Relaxed crystal structures

NaPd3B (P6/mmm), relaxed in r2SCAN:
{"group": "P6/mmm", "cell": {"a": 5.558, "c": 5.509}, "sites": [["Na", "1a", 0, 0, 0], ["Na", "1b", 0, 0, 0.5], ["Pd", "6i", 0.5, 0, 0.2548], ["B", "2c", "1/3", "2/3", 0]]}

NaBC3 (Cmmm), relaxed in r2SCAN:
{"group": "Cmmm", "cell": {"a": 5.259, "b": 8.962, "c": 4.392}, "sites": [["Na", "4f", 0.25, 0.25, 0.5], ["B", "4i", 0, 0.3351, 0], ["C", "4i", 0, 0.1612, 0], ["C", "8p", 0.2413, 0.0803, 0]]}

LiBC3 (Cmmm), relaxed in r2SCAN:
{"group": "Cmmm", "cell": {"a": 5.216, "b": 8.923, "c": 3.708}, "sites": [["Li", "4f", 0.25, 0.25, 0.5], ["B", "4i", 0, 0.3354, 0], ["C", "4i", 0, 0.1613, 0], ["C", "8p", 0.2414, 0.0802, 0]]}

LiBC3 (Cmmm), relaxed in PBEsol:
{"group": "Cmmm", "cell": {"a": 5.217, "b": 8.93, "c": 3.679}, "sites": [["Li", "4f", 0.25, 0.25, 0.5], ["B", "4i", 0, 0.3354, 0], ["C", "4i", 0, 0.1611, 0], ["C", "8p", 0.2414, 0.0802, 0]]}

LiBC3 (Fmmm), relaxed in r2SCAN:
{"group": "Fmmm", "cell": {"a": 5.215, "b": 8.923, "c": 7.421}, "sites": [["Li", "8f", 0.25, 0.25, 0.25], ["B", "8h", 0, 0.3353, 0], ["C", "8h", 0, 0.1612, 0], ["C", "16o", 0.2413, 0.0802, 0]]}

LiBC3 (Fmmm), relaxed in r2SCAN:
{"group": "Fmmm", "cell": {"a": 5.215, "b": 8.924, "c": 14.828}, "sites": [["Li", "8e", 0.25, 0.25, 0], ["Li", "8f", 0.25, 0.25, 0.25], ["B", "16m", 0, 0.3354, 0.1251], ["C", "16m", 0, 0.1613, 0.1248], ["C", "32p", 0.2414, 0.0802, 0.125]]}

LiBC3 (Cmmm), relaxed in r2SCAN:
{"group": "Cmmm", "cell": {"a": 5.191, "b": 8.996, "c": 3.696}, "sites": [["Li", "2d", 0, 0, 0.5], ["Li", "2c", 0.5, 0, 0.5], ["B", "4i", 0, 0.3314, 0], ["C", "4i", 0, 0.1615, 0], ["C", "8p", 0.2428, 0.0816, 0]]}

LiBC3 (Pmma), relaxed in r2SCAN:
{"group": "Pmma", "cell": {"a": 5.209, "b": 3.708, "c": 4.461}, "sites": [["Li", "2b", 0, 0.5, 0], ["B", "2e", 0.25, 0, 0.1646], ["C", "2e", 0.25, 0, 0.8163], ["C", "4i", 0.9953, 0, 0.3398]]}
